Relaxed structures: Fm-3m PbS(100) on I4/mmm Ba2ZrO4(001)

1 cell of PbS(100) on 1 of Ba2ZrO4(001), with [01-1] along [010]; the film is strained by −0.5% and −0.5% in the plane and +0.4% along its normal. The learned potential PET-MAD placed the film on the substrate, for up to three pairs of terminations. DFT then relaxed up to 6 Å on each side of the interface, with the rest of the substrate held and the rest of the film rigid, and the same atoms of each slab alone.

The interface (6 Ba, 12 O, 8 Pb, 8 S and 3 Zr atoms), relaxed in r2SCAN+rVV10:
37
Lattice="4.1816 0 0 0 4.1816 0 0 0 56" pbc="T T F"
O 4.17 0.004 7.376
Ba 2.094 2.093 7.494
Zr 4.179 0.002 9.44
O 4.175 2.093 9.446
O 2.086 4.179 9.443
Ba 2.088 2.091 11.448
O 4.176 0.008 11.59
O 2.091 2.091 14.053
Ba 0 0 14.189
O 2.091 0 16.172
O 0 2.091 16.172
Zr 2.091 2.091 16.172
Ba 0 0 18.154
O 2.091 2.091 18.29
O 0.001 4.178 20.769
Ba 2.092 2.09 20.901
O 0.002 2.088 22.88
Zr 0.002 4.179 22.891
O 2.092 4.179 22.88
Ba 2.093 2.089 24.837
O 0.001 4.178 24.999
Pb 0.004 4.177 27.702
S 2.102 2.082 27.876
S 0.011 4.173 30.7
Pb 2.1 2.083 30.773
S 2.098 2.084 33.736
Pb 0.007 4.174 33.736
Pb 2.098 2.084 36.719
S 0.007 4.174 36.719
S 2.098 2.084 39.703
Pb 0.007 4.174 39.703
Pb 2.098 2.084 42.686
S 0.007 4.174 42.686
S 2.103 2.083 45.841
Pb 0.01 4.174 45.795
Pb 2.101 2.078 48.624
S 0.011 4.174 48.575

The strained slab of Fm-3m PbS(100) alone (8 Pb and 8 S atoms), relaxed in r2SCAN+rVV10:
16
Lattice="4.1816 0 0 0 4.1816 0 0 0 34.56" pbc="T T F"
S 2.101 2.087 6.917
Pb 0.008 4.168 6.865
S 0.011 4.175 9.648
Pb 2.099 2.085 9.694
S 2.096 2.084 12.806
Pb 0.005 4.175 12.806
Pb 2.096 2.084 15.789
S 0.005 4.175 15.789
S 2.096 2.084 18.773
Pb 0.005 4.175 18.773
Pb 2.096 2.084 21.756
S 0.005 4.175 21.756
S 2.101 2.083 24.912
Pb 0.007 4.175 24.865
S 0.008 4.175 27.645
Pb 2.098 2.079 27.695
